Relaxed structures: P4/nmm BiOI(001) on Pmc21 InGaN2(100) [wurtzite (11-20)]

2 cells of BiOI(001) on 1 of InGaN2(100), with [1-10] along [001]; the film is strained by +3.5% and −3.5% in the plane and +0.5% along its normal. The learned potential PET-MAD placed the film on the substrate, for up to three pairs of terminations. DFT then relaxed up to 6 Å on each side of the interface, with the rest of the substrate held and the rest of the film rigid, and the same atoms of each slab alone.

The interface (8 Bi, 14 Ga, 8 I, 14 In, 28 N and 8 O atoms), relaxed in r2SCAN+rVV10:
80
Lattice="5.4497 0 0 0 5.8485 0 0 0 53.76" pbc="T T F"
N 1.891 2.066 6.866
N 4.616 3.784 6.862
Ga 0.09 2.215 7.189
Ga 2.816 3.635 7.188
In 2.705 0.974 8.501
In 5.43 4.876 8.499
N 4.872 1.088 8.606
N 2.149 4.763 8.606
N 1.956 2.067 10.228
N 4.682 3.783 10.226
Ga 0.01 2.002 10.279
Ga 2.736 3.847 10.278
In 2.726 1.012 11.914
N 4.896 1.078 11.914
In 0.001 4.837 11.914
N 2.172 4.771 11.914
Ga 0.007 1.987 13.584
N 1.951 2.085 13.584
N 4.676 3.763 13.584
Ga 2.732 3.862 13.584
In 2.726 1.012 15.255
N 4.896 1.078 15.255
In 0.001 4.837 15.255
N 2.172 4.771 15.255
Ga 0.007 1.987 16.925
N 1.951 2.085 16.925
N 4.676 3.763 16.925
Ga 2.732 3.862 16.925
In 2.726 1.012 18.596
N 4.896 1.078 18.596
In 0.001 4.837 18.596
N 2.172 4.771 18.596
Ga 0.007 1.987 20.266
N 1.951 2.085 20.266
N 4.676 3.763 20.266
Ga 2.732 3.862 20.266
In 2.726 1.012 21.937
N 4.896 1.078 21.937
In 0.001 4.837 21.937
N 2.172 4.771 21.937
Ga 0.007 1.987 23.608
N 1.951 2.085 23.608
N 4.676 3.763 23.608
Ga 2.732 3.862 23.608
In 2.727 1.014 25.276
N 4.901 1.08 25.26
In 0.002 4.834 25.276
N 2.176 4.768 25.26
Ga 0.003 1.977 26.962
N 1.949 2.095 26.976
N 4.674 3.753 26.976
Ga 2.728 3.87 26.962
In 2.834 0.911 28.499
In 0.109 4.937 28.499
N 4.899 1.079 28.573
N 2.174 4.769 28.572
I 1.815 1.492 31.425
I 4.54 4.354 31.425
Bi 4.508 1.463 33.272
Bi 1.784 4.389 33.272
O 3.176 0.006 34.485
O 0.453 2.931 34.484
O 3.177 2.918 34.484
O 0.452 5.842 34.485
Bi 1.81 1.466 35.704
Bi 4.534 4.391 35.704
I 4.533 1.455 37.562
I 1.808 4.379 37.562
I 1.808 1.462 40.684
I 4.533 4.386 40.684
Bi 4.528 1.463 42.543
Bi 1.803 4.387 42.543
O 0.443 2.922 43.76
O 3.168 2.921 43.763
O 0.443 5.845 43.763
O 3.167 5.846 43.76
Bi 1.807 1.467 44.979
Bi 4.532 4.391 44.979
I 4.53 1.448 46.852
I 1.806 4.373 46.852

The strained slab of P4/nmm BiOI(001) alone (8 Bi, 8 I and 8 O atoms), relaxed in r2SCAN+rVV10:
24
Lattice="5.4497 0 0 0 5.8485 0 0 0 28.8" pbc="T T F"
I 1.858 1.444 6.67
I 4.58 4.371 6.674
Bi 4.58 1.47 8.546
Bi 1.853 4.395 8.544
O 0.49 2.923 9.761
O 3.213 2.922 9.764
O 0.488 5.846 9.768
O 3.215 5.847 9.762
Bi 1.851 1.467 10.982
Bi 4.576 4.391 10.982
I 4.575 1.456 12.84
I 1.85 4.38 12.84
I 1.85 1.463 15.962
I 4.575 4.387 15.962
Bi 4.57 1.464 17.821
Bi 1.845 4.388 17.821
O 0.485 2.923 19.038
O 3.21 2.922 19.041
O 0.485 5.846 19.041
O 3.209 5.847 19.038
Bi 1.849 1.468 20.257
Bi 4.574 4.392 20.257
I 4.572 1.449 22.13
I 1.847 4.373 22.13

The interface (8 Bi, 14 Ga, 8 I, 14 In, 28 N and 8 O atoms), relaxed in r2SCAN+rVV10:
80
Lattice="5.4497 0 0 0 5.8485 0 0 0 53.76" pbc="T T F"
N 4.89 1.085 7.061
N 2.165 4.765 7.062
In 2.839 0.889 7.17
In 0.112 4.96 7.167
Ga 0.002 1.978 8.679
N 1.946 2.096 8.671
N 4.671 3.754 8.67
Ga 2.727 3.872 8.679
In 2.729 1.014 10.378
N 4.904 1.08 10.378
In 0.004 4.834 10.378
N 2.178 4.769 10.379
Ga 0.007 1.987 12.039
N 1.951 2.085 12.039
N 4.676 3.763 12.039
Ga 2.732 3.862 12.039
In 2.726 1.012 13.709
N 4.896 1.078 13.709
In 0.001 4.837 13.709
N 2.172 4.771 13.709
Ga 0.007 1.987 15.38
N 1.951 2.085 15.38
N 4.676 3.763 15.38
Ga 2.732 3.862 15.38
In 2.726 1.012 17.05
N 4.896 1.078 17.05
In 0.001 4.837 17.05
N 2.172 4.771 17.05
Ga 0.007 1.987 18.721
N 1.951 2.085 18.721
N 4.676 3.763 18.721
Ga 2.732 3.862 18.721
In 2.726 1.012 20.391
N 4.896 1.078 20.391
In 0.001 4.837 20.391
N 2.172 4.771 20.391
Ga 0.007 1.987 22.062
N 1.951 2.085 22.062
N 4.676 3.763 22.062
Ga 2.732 3.862 22.062
In 2.726 1.012 23.733
N 4.896 1.078 23.733
In 0.001 4.837 23.733
N 2.172 4.771 23.733
Ga 0.013 2.005 25.371
N 1.96 2.066 25.417
Ga 2.738 3.844 25.371
N 4.685 3.783 25.417
N 4.875 1.092 27.034
N 2.15 4.757 27.033
In 2.713 0.969 27.14
In 5.438 4.88 27.14
Ga 0.098 2.202 28.471
Ga 2.823 3.647 28.471
N 1.913 2.05 28.777
N 4.638 3.8 28.776
I 4.516 1.403 31.273
I 1.791 4.459 31.271
Bi 1.761 1.472 33.098
Bi 4.486 4.403 33.098
O 0.423 0.016 34.313
O 3.149 0.006 34.312
O 0.423 2.929 34.314
O 3.147 2.941 34.314
Bi 4.507 1.478 35.532
Bi 1.782 4.402 35.532
I 1.78 1.466 37.39
I 4.505 4.39 37.39
I 4.505 1.473 40.512
I 1.78 4.398 40.512
Bi 1.775 1.474 42.371
Bi 4.5 4.398 42.371
O 0.415 0.009 43.588
O 3.14 0.008 43.591
O 0.415 2.932 43.591
O 3.14 2.933 43.588
Bi 4.504 1.478 44.807
Bi 1.78 4.402 44.807
I 1.778 1.46 46.68
I 4.503 4.384 46.68
